Relaxed surfaces of GaAl4As5 (R3m)

Miller indices refer to the conventional cell with roughly a = 4.0 Å, c = 49.1 Å. A slab's termination, or an adsorbate's site, needn't be the most stable one. Unless it was free, the lattice is the bulk crystal's, which may come from another functional.

A (11-20) slab (24 Al, 30 As and 6 Ga atoms), relaxed in r2SCAN+rVV10:
60
Lattice="6.9261 0 0 2.3087 16.3779 0 0 0 23.937" pbc="T T F"
As 7.107 2.502 6.71
As 6.806 9.078 6.734
As 2.168 12.302 6.725
As 4.574 5.719 6.792
As 4.697 15.547 6.805
Ga 0.307 0.21 7.405
Al 6.635 6.781 7.417
Al 1.982 10.011 7.447
Al 5.048 3.468 7.482
Al 4.217 13.288 7.484
Al 1.153 3.218 8.853
Al 3.53 6.463 8.88
Al 5.8 9.778 8.865
Al 8.118 13.043 8.853
Ga 5.739 16.307 8.898
As 3.474 2.394 8.986
As 1.205 5.685 8.972
As 3.495 8.929 8.989
As 5.792 12.233 8.997
As 8.059 15.508 8.978
As 6.957 2.411 10.913
As 4.645 5.685 10.947
As 6.927 8.965 10.921
As 2.311 12.226 10.914
Al 4.632 3.213 11.011
Al 6.962 6.505 10.994
Al 2.328 9.766 11.003
Al 4.631 13.044 11.021
As 4.624 15.514 10.956
Ga 2.31 16.337 10.99
Al 1.169 3.213 12.925
Al 3.499 6.505 12.943
Al 5.791 9.766 12.934
Al 8.094 13.044 12.916
Ga 5.773 16.337 12.946
As 3.494 2.411 13.024
As 1.182 5.685 12.99
As 3.464 8.965 13.016
As 5.774 12.226 13.023
As 8.087 15.514 12.981
As 6.958 8.929 14.948
As 2.329 12.233 14.94
As 6.937 2.394 14.95
As 4.668 5.685 14.965
As 4.596 15.508 14.959
Ga 9.202 16.307 15.039
Al 4.616 3.218 15.084
Al 6.993 6.463 15.057
Al 2.337 9.778 15.072
Al 4.655 13.043 15.084
Ga 3.77 0.21 16.532
Al 1.585 3.468 16.455
Al 3.172 6.781 16.52
Al 5.445 10.011 16.49
Al 7.68 13.288 16.453
As 1.111 5.719 17.144
As 8.16 15.547 17.132
As 3.643 2.502 17.227
As 3.343 9.078 17.203
As 5.631 12.302 17.212

A (11-23) slab (24 Al, 30 As and 6 Ga atoms), relaxed in r2SCAN+rVV10 with the first 22 atoms held:
60
Lattice="6.9261 0 0 -1.1544 16.4994 0 0 0 25.748" pbc="T T F"
As 1.154 15.206 10.839
Ga 5.772 16.024 10.939
As 0 1.952 11.236
Al 4.617 2.763 11.335
As 4.617 5.207 11.633
Al 0 6.021 11.732
As 0 8.455 12.029
Al 2.309 9.268 12.129
As 2.309 11.702 12.426
Al 4.617 12.519 12.526
As 4.617 14.963 12.824
Ga 2.309 15.782 12.924
As 3.463 1.71 13.22
Al 1.154 2.521 13.319
As 1.154 4.965 13.618
Al 3.463 5.779 13.717
As 3.463 8.213 14.014
Al 5.772 9.026 14.113
As 5.772 11.46 14.411
Al 1.154 12.277 14.51
As 1.154 14.721 14.809
Ga 5.772 15.54 14.909
As 0.252 2.449 7.088
As 4.597 5.697 7.49
Ga 0.818 0.158 7.799
As -0.128 9.087 7.841
Al 5.104 3.374 7.877
Al -0.285 6.717 8.213
As 2.143 12.293 8.23
Al 1.985 9.917 8.634
As 4.538 15.467 8.747
Ga 2.084 16.309 8.855
Al 4.266 13.069 8.999
As 3.468 2.224 9.243
Al 1.14 3.047 9.292
As 1.201 5.473 9.648
Al 3.54 6.216 9.657
As 3.498 8.665 10.035
Al 5.815 9.489 10.068
As 5.808 11.924 10.439
Al 1.202 12.767 10.473
As -0.013 1.477 15.225
Al 4.554 2.209 15.392
As 4.626 4.688 15.601
Al 0.021 5.49 15.762
As 0.028 7.946 15.976
Al 2.328 8.809 16.182
As 2.289 11.286 16.441
Al 4.64 12.087 16.573
Al 1.534 2.386 16.879
As 4.852 14.521 16.971
Ga 1.689 15.592 17.005
Al 3.128 5.614 17.267
As 3.599 1.324 17.479
Al 5.414 8.803 17.624
As 1.038 4.546 17.775
Al 0.513 12.183 17.875
As 3.31 7.808 18.204
As 0.002 14.514 18.448
As 5.526 10.967 18.597

A (01-12) slab (24 Al, 30 As and 6 Ga atoms), relaxed in r2SCAN+rVV10 with the first 20 atoms held:
60
Lattice="7.9976 0 0 0 16.5398 0 0 0 22.9701" pbc="T T F"
Al 1.999 8.601 10.399
Al 5.998 8.601 10.399
Al 0 1.951 10.627
Al 3.999 1.951 10.627
As 1.999 11.029 10.741
As 5.998 11.029 10.741
As 0 4.389 10.971
As 3.999 4.389 10.971
Ga 1.999 15.099 11.315
Ga 5.998 15.099 11.315
As 1.999 0.981 11.656
As 5.998 0.981 11.656
Al 0 11.683 11.999
Al 3.999 11.683 11.999
Al 1.999 5.039 12.229
Al 5.998 5.039 12.229
As 0 14.121 12.343
As 3.999 14.121 12.343
As 1.999 7.468 12.571
As 5.998 7.468 12.571
As 0.036 11.694 7.042
As 3.963 11.694 7.042
As 1.999 5.083 7.345
As 5.998 5.062 7.317
Al 4.717 9.502 7.502
Al 7.28 9.502 7.502
Al 1.999 2.804 7.74
Al 5.998 2.787 7.739
As 0.006 1.489 8.106
As 3.993 1.489 8.106
Ga 0.021 15.648 8.319
Ga 3.978 15.648 8.319
Al 1.999 11.924 8.446
Al 5.998 12.031 8.423
Al 4.014 5.475 8.73
Al 7.982 5.475 8.73
As 1.999 14.46 8.861
As 5.998 14.521 8.855
As 0.03 7.906 9.154
As 3.968 7.906 9.154
Al 0.062 8.04 13.908
Al 3.937 8.04 13.908
Al 1.999 1.215 14.149
Al 5.998 1.354 14.171
As 0.001 10.509 14.2
As 3.998 10.509 14.2
As 1.999 3.717 14.313
As 5.998 3.969 14.487
Ga 4.017 14.741 14.842
Ga 7.98 14.741 14.842
Al 1.999 11.697 14.935
Al 5.998 11.688 14.928
Al 0.137 4.964 15.163
Al 3.862 4.964 15.163
As 4.011 0.587 15.302
As 7.985 0.587 15.302
As 1.999 13.803 15.912
As 5.998 13.777 15.941
As 0.73 7.079 16.135
As 3.268 7.079 16.135
